Relaxed surfaces of KTaSi2O7 (P4bm)

Miller indices refer to the conventional cell with roughly a = 8.8 Å, c = 8.0 Å. A slab's termination, or an adsorbate's site, needn't be the most stable one. Unless it was free, the lattice is the bulk crystal's, which may come from another functional.

A (001) slab (8 K, 56 O, 16 Si and 8 Ta atoms), relaxed in r2SCAN with the first 40 atoms held:
88
Lattice="8.7896 0 0 0 8.7896 0 0 0 29.7718" pbc="T T F"
Ta 0 0 12.149
O 1.863 0.673 12.115
O 8.117 1.863 12.115
O 3.722 2.532 12.115
O 6.258 3.722 12.115
Ta 4.395 4.395 12.149
O 2.532 5.068 12.115
O 5.068 6.258 12.115
O 0.673 6.927 12.115
O 6.927 8.117 12.115
O 4.395 0 12.181
O 0 4.395 12.181
O 0 0 13.985
K 5.968 1.573 14.002
K 1.573 2.822 14.002
O 4.395 4.395 13.985
K 7.217 5.968 14.002
K 2.822 7.217 14.002
O 4.395 0 15.769
O 1.857 0.669 15.839
O 8.12 1.857 15.839
O 3.725 2.537 15.839
O 6.252 3.725 15.839
O 0 4.395 15.769
O 2.537 5.064 15.839
O 5.064 6.252 15.839
O 0.669 6.932 15.839
O 6.932 8.12 15.839
Ta 0 0 16.12
Ta 4.395 4.395 16.12
Si 3.313 1.081 16.377
Si 7.708 3.313 16.377
Si 1.081 5.476 16.377
Si 5.476 7.708 16.377
O 0 0 17.963
O 3.379 1.016 17.97
O 7.774 3.379 17.97
O 4.395 4.395 17.963
O 1.016 5.411 17.97
O 5.411 7.774 17.97
O 4.395 0 7.78
O 0 4.395 7.78
O 1.798 0.679 7.886
O 8.111 1.798 7.886
O 3.716 2.597 7.886
O 6.193 3.716 7.886
O 2.597 5.073 7.886
O 5.073 6.193 7.886
O 0.679 6.991 7.886
O 6.991 8.111 7.886
Ta 0 0 8.281
Si 3.305 1.089 8.307
Si 7.7 3.305 8.307
Ta 4.395 4.395 8.281
Si 1.089 5.484 8.307
Si 5.484 7.7 8.307
O 3.359 1.036 9.944
O 7.754 3.359 9.944
O 1.036 5.43 9.944
O 5.43 7.754 9.944
O 0 0 10.093
O 4.395 4.395 10.093
Si 3.315 1.08 11.524
Si 7.709 3.315 11.524
Si 1.08 5.475 11.524
Si 5.475 7.709 11.524
Si 3.321 1.074 19.539
Si 7.715 3.321 19.539
Si 1.074 5.469 19.539
Si 5.469 7.715 19.539
Ta 0 0 20.129
O 1.893 0.655 20.139
O 8.135 1.893 20.139
O 3.74 2.501 20.139
O 6.288 3.74 20.139
Ta 4.395 4.395 20.129
O 2.501 5.05 20.139
O 5.05 6.288 20.139
O 0.655 6.896 20.139
O 6.896 8.135 20.139
O 4.395 0 20.191
O 0 4.395 20.191
K 6.001 1.606 21.714
K 1.606 2.789 21.714
K 7.184 6.001 21.714
K 2.789 7.184 21.714
O 0 0 21.945
O 4.395 4.395 21.945

A (100) slab (8 K, 56 O, 16 Si and 8 Ta atoms), relaxed in r2SCAN with the first 48 atoms held:
88
Lattice="7.9894 0 0 0 8.7896 0 0 0 33.8192" pbc="T T F"
O 2.128 5.068 12.18
O 5.851 5.064 12.175
O 2.128 0.673 12.849
O 5.851 0.669 12.855
K 4.015 2.822 13.139
Si 1.585 5.474 13.633
Si 6.389 5.476 13.631
O 7.982 5.411 13.696
O 2.128 6.927 14.039
O 5.851 6.932 14.043
Ta 2.161 0 14.712
O 3.997 0 14.712
Ta 6.132 0 14.712
O 7.975 0 14.712
O 2.194 4.395 14.712
O 5.782 4.395 14.712
O 2.128 1.863 15.385
O 5.851 1.857 15.382
O 7.982 3.379 15.728
Si 1.585 3.315 15.792
Si 6.389 3.313 15.794
K 4.015 5.968 16.285
O 2.128 8.117 16.575
O 5.851 8.12 16.57
O 2.128 3.722 17.244
O 5.851 3.725 17.25
K 4.015 1.573 17.534
Si 1.585 7.71 18.027
Si 6.389 7.708 18.026
O 7.982 7.774 18.091
O 2.128 6.258 18.434
O 5.851 6.252 18.438
O 2.194 0 19.107
O 5.782 0 19.107
Ta 2.161 4.395 19.107
O 3.997 4.395 19.107
Ta 6.132 4.395 19.107
O 7.975 4.395 19.107
O 2.128 2.532 19.78
O 5.851 2.537 19.776
O 7.982 1.016 20.123
Si 1.585 1.08 20.187
Si 6.389 1.081 20.188
K 4.015 7.217 20.68
O 2.128 5.068 20.97
O 5.851 5.064 20.964
O 2.128 0.673 21.639
O 5.851 0.669 21.644
K 3.942 8.462 6.337
O 2.042 8.001 7.726
O 5.847 7.995 7.718
Si 1.531 7.577 9.118
Si 6.353 7.579 9.113
O 7.937 7.528 9.415
O 2.004 6.011 9.568
O 5.864 6.018 9.576
O 3.957 4.215 10.215
O 7.937 4.228 10.262
Ta 2.116 4.358 10.437
Ta 6.087 4.364 10.44
O 2.113 8.533 10.391
O 5.792 8.555 10.38
O 2.038 2.433 10.864
O 5.851 2.438 10.869
Si 1.562 0.941 11.335
Si 6.362 0.951 11.327
O 7.957 0.951 11.357
K 3.991 7.332 11.831
K 3.991 2.937 21.989
Si 1.562 5.336 22.484
Si 6.362 5.346 22.492
O 7.957 5.345 22.462
O 2.038 6.828 22.955
O 5.851 6.832 22.951
O 2.113 4.138 23.428
O 5.792 4.16 23.44
Ta 2.116 8.753 23.382
Ta 6.087 8.758 23.379
O 3.957 8.61 23.604
O 7.937 8.623 23.557
O 5.864 1.623 24.243
O 2.004 1.617 24.252
O 7.937 3.133 24.404
Si 1.531 3.182 24.701
Si 6.353 3.184 24.706
O 2.042 3.606 26.093
O 5.847 3.601 26.101
K 3.942 4.067 27.482

A (112) slab (16 K, 112 O, 32 Si and 16 Ta atoms), relaxed in r2SCAN with the first 64 atoms held:
176
Lattice="12.4303 0 0 0 14.7765 0 0 0 28.9247" pbc="T T F"
Ta 0 2.407 12.041
Ta 6.215 2.407 12.041
Ta 0 9.808 12.061
Ta 6.215 9.808 12.061
O 8.002 1.548 12.259
O 10.644 1.548 12.259
Si 3.108 8.167 12.431
O 1.793 9.082 12.488
O 4.422 9.082 12.488
O 3.108 4.813 12.694
O 0.84 0.752 12.771
O 5.375 0.752 12.771
O 7.057 8.281 13.002
O 11.589 8.281 13.002
Si 9.323 1.218 13.111
K 3.108 11.553 13.143
Si 7.796 6.883 13.257
Si 10.85 6.883 13.257
O 3.108 14.38 13.427
O 9.323 14.38 13.427
O 0 3.403 13.592
O 6.215 3.403 13.592
O 0 10.801 13.606
O 6.215 10.801 13.606
O 3.108 7.211 13.769
O 9.323 7.211 13.769
Si 1.578 14.708 13.938
Si 4.637 14.708 13.938
Si 3.108 5.598 14.083
K 9.323 10.067 14.098
O 0.84 13.306 14.199
O 5.375 13.306 14.199
O 7.057 6.07 14.424
O 11.589 6.07 14.424
O 9.323 2.002 14.501
O 8.002 12.51 14.711
O 10.644 12.51 14.711
Si 9.323 13.422 14.765
O 1.793 5.269 14.938
O 4.422 5.269 14.938
O 1.671 0.793 15.278
O 4.544 0.793 15.278
K 0.883 8.196 15.301
K 5.332 8.196 15.301
Ta 0 4.58 15.422
Ta 6.215 4.58 15.422
Ta 0 11.955 15.402
Ta 6.215 11.955 15.402
O 1.787 11.097 15.619
O 4.428 11.097 15.619
Si 9.323 2.939 15.792
O 8.008 3.854 15.848
O 10.637 3.854 15.848
O 7.055 10.3 16.131
O 11.59 10.3 16.131
O 9.323 14.361 16.055
O 0.842 3.053 16.363
O 5.374 3.053 16.363
K 9.323 6.325 16.503
Si 3.108 10.766 16.471
Si 1.581 1.654 16.617
Si 4.634 1.654 16.617
O 3.108 9.152 16.787
O 9.323 9.152 16.787
O 0.46 0.195 7.165
O 5.756 0.195 7.165
O 9.325 10.581 7.573
O 8.015 12.976 7.79
O 10.633 12.978 7.795
O 7.916 8.265 7.901
O 10.73 8.263 7.901
Si 9.323 9.044 8.218
Si 9.324 12.096 8.191
Ta 6.315 13.736 8.311
Ta 12.332 13.741 8.315
K 0.584 2.582 8.394
K 5.632 2.58 8.398
O 0.836 9.538 8.425
O 5.378 9.535 8.423
O 1.129 12.267 8.473
O 5.087 12.264 8.468
O 1.743 6.906 8.831
O 4.473 6.904 8.833
Ta 6.247 7.805 8.889
Ta 12.399 7.806 8.889
Si 1.487 10.824 9.185
Si 4.728 10.822 9.184
O 7.025 5.974 9.339
O 11.623 5.974 9.341
O 3.108 10.696 9.252
Si 3.107 6.534 9.65
O 9.323 9.267 9.825
O 9.322 11.949 9.821
O 6.434 14.735 9.837
O 12.215 14.744 9.839
K 9.32 1.989 9.949
O 3.106 4.902 10.016
O 9.324 4.767 10.078
Si 7.769 5.145 10.51
Si 10.877 5.145 10.51
O 6.483 8.386 10.526
O 12.163 8.386 10.527
O 7.055 3.639 10.689
O 11.591 3.638 10.691
Si 9.323 10.586 10.744
O 0.877 10.945 10.695
O 5.339 10.945 10.693
K 3.111 0.428 10.928
O 3.106 7.28 11.079
O 1.788 2.92 11.233
O 4.424 2.919 11.229
Si 3.108 3.923 11.341
O 7.991 10.62 11.627
O 10.656 10.62 11.626
O 7.821 5.955 11.901
O 10.83 5.951 11.904
K 7.119 13.249 12.131
K 11.525 13.248 12.132
O 0 5.753 16.847
O 6.186 12.995 16.838
O 6.208 5.509 16.942
O 12.42 12.923 16.895
O 3.111 2.035 17.042
O 9.308 1.985 17.088
Si 7.778 9.408 17.264
K 3.236 4.748 17.409
O 7.068 7.965 17.365
Si 10.818 9.598 17.393
Si 9.326 0.389 17.467
O 0.867 0.789 17.76
O 5.468 0.966 17.768
O 11.602 8.226 17.81
O 4.407 7.188 17.915
O 3.164 11.533 17.876
Si 3.26 8.268 18.18
O 8.02 0.03 18.305
O 10.66 0.144 18.297
O 1.807 7.619 18.381
O 10.518 10.608 18.564
Ta 0.089 6.668 18.672
Ta 6.221 6.752 18.728
O 7.702 10.116 18.678
O 1.085 4.944 18.915
Ta 6.159 14.26 18.852
O 10.668 5.874 18.969
O 4.267 13.684 18.953
Ta 12.362 14.113 18.976
O 8.035 5.918 19.066
Si 3.115 12.608 19.108
K 11.725 2.728 19.35
O 1.649 13.165 19.307
O 3.84 9.237 19.402
O 6.862 12.542 19.438
Si 9.354 5.176 19.521
O 5.29 5.147 19.606
K 6.814 2.767 19.694
O 11.211 12.742 19.778
Si 7.505 11.164 19.865
O 9.329 3.777 20.147
O 6.122 7.792 20.111
Si 4.611 10.399 20.142
Si 10.634 11.216 20.111
O 6.346 0.308 20.401
O 0.022 0.407 20.382
O 3.663 11.633 20.39
O 0.416 6.558 20.544
O 8.942 11.425 20.54
Si 4.199 4.626 20.632
Si 1.282 5.12 20.565
O 6.108 10.472 20.63
O 2.908 5.557 20.713
K 9.149 14.227 20.795
O 11.389 10.353 21.13
O 4.334 3.227 21.239
O 0.87 3.862 21.365
K 2.151 1.621 21.575

A (111) slab (12 K, 84 O, 24 Si and 12 Ta atoms), relaxed in r2SCAN with the first 58 atoms held:
132
Lattice="11.878 0 0 5.3739 10.5929 0 0 0 30.2768" pbc="T T F"
O 7.447 6.669 12.023
O 6.065 8.92 12.023
Si 6.237 0.183 12.399
O 3.695 3.256 12.564
O 13.201 7.118 12.564
K 2.64 0.584 12.686
O 6.514 4 12.664
K 10.341 7.386 12.686
O 15.14 9.296 12.664
O 11.69 0.87 12.771
O 9.317 4.735 12.771
Si 6.78 7.81 12.936
O 5.571 1.317 13.315
O 12.32 9.669 13.315
O 11.241 3.256 13.771
O 7.989 8.552 13.771
Ta 5.051 3.101 14
O 5.757 7.182 13.988
Ta 13.677 8.398 14
Si 11.633 1.701 14.144
Si 10.032 4.308 14.144
K 13.594 4.7 14.441
O 4.575 4.913 14.644
O 15.078 7.154 14.644
O 1.194 1.719 14.856
O 10.699 5.584 14.856
Si 4.639 6.495 14.894
O 10.513 1.122 15.122
O 3.816 2.343 15.127
O 9.009 3.571 15.122
O 12.442 7.639 15.127
O 6.452 2.974 15.395
Si 8.381 8.792 15.351
O 14.197 9.705 15.395
O 9.82 8.126 15.603
O 8.438 10.377 15.603
K 11.266 10.564 15.835
Si 9.489 0.388 16.099
Si 7.891 2.99 16.099
O 7.261 8.105 16.256
Ta 2.38 1.461 16.438
Ta 11.006 6.758 16.438
O 8.281 1.438 16.473
O 5.029 6.734 16.473
O 2.073 3.37 16.929
O 12.569 5.621 16.929
Si 6.237 7.476 17.305
O 7.827 3.819 17.47
O 15.573 10.549 17.47
O 1.14 0.7 17.57
K 4.968 4.087 17.591
O 9.766 5.996 17.57
K 14.518 7.878 17.591
O 3.943 1.435 17.676
O 11.69 8.163 17.676
Si 13.284 4.51 17.842
O 6.947 6.369 18.221
O 5.571 8.61 18.221
O 1.643 1.319 7.65
O 10.722 5.879 7.736
O 14.963 8.169 7.809
K 15.635 10.558 7.783
O 5.565 3.43 8.302
Si 6.161 1.923 8.382
O 4.734 6.228 8.728
O 7.678 1.653 8.899
O 5.163 0.849 9.106
Si 15.489 7.478 9.088
O 10.523 8.664 9.152
Ta 1.86 0.96 9.343
Si 5.206 4.768 9.264
Ta 10.544 6.692 9.259
K 6.913 7.71 9.565
Si 10.067 10.042 9.837
O 8.442 10.094 9.752
O 0.286 0.316 9.946
O 6.575 4.991 10.046
O 3.991 4.224 10.146
O 9.105 5.984 10.132
O 14.423 6.769 10.118
O 16.212 8.595 10.096
Si 8.343 1.571 10.443
O 9.691 0.702 10.526
O 2.19 2.417 10.549
O 11.895 6.2 10.51
O 8.574 3.112 10.828
K 11.239 3.25 11.038
Si 2.97 3.681 11.225
Si 13.365 6.298 11.197
O 7.213 0.87 11.331
O 10.45 10.063 11.429
Ta 16.34 9.967 11.494
O 13.685 4.743 11.604
Ta 7.754 4.765 11.585
O 12.002 3.786 18.467
O 11.244 10.473 18.527
Ta 16.945 10.42 18.904
Si 4.764 0.981 18.977
Ta 8.374 5.188 19.001
O 14.22 5.184 18.989
Si 11.688 8.985 19.076
O 10.842 1.588 19.329
K 8.231 1.283 19.514
O 5.705 2.178 19.518
O 13.172 9.093 19.645
Si 11.204 3.114 19.665
O 9.799 3.979 19.755
O 3.803 0.299 20.033
O 6.975 4.45 20.088
O 10.584 8.46 20.115
O 15.717 9.666 20.085
O 3.347 2.972 20.195
O 8.726 6.658 20.196
O 6.527 10.395 20.157
O 4.351 5.432 20.609
Si 14.599 5.408 20.622
Ta 5.26 3.667 20.72
O 12.341 2.931 20.836
O 13.904 6.809 20.975
Si 7.917 10.563 20.96
Si 9.454 7.851 21.117
Si 2.061 2.826 21.209
K 6.149 7.378 21.211
Ta 14.507 8.646 21.293
O 8.318 9.058 21.487
O 14.075 4.373 21.812
O 2.286 1.329 21.891
O 5.494 3.218 22.364
O 15.887 8.15 22.354
O 10.012 7.246 22.451
O 13.425 9.408 22.493
K 12.278 7.039 23.41
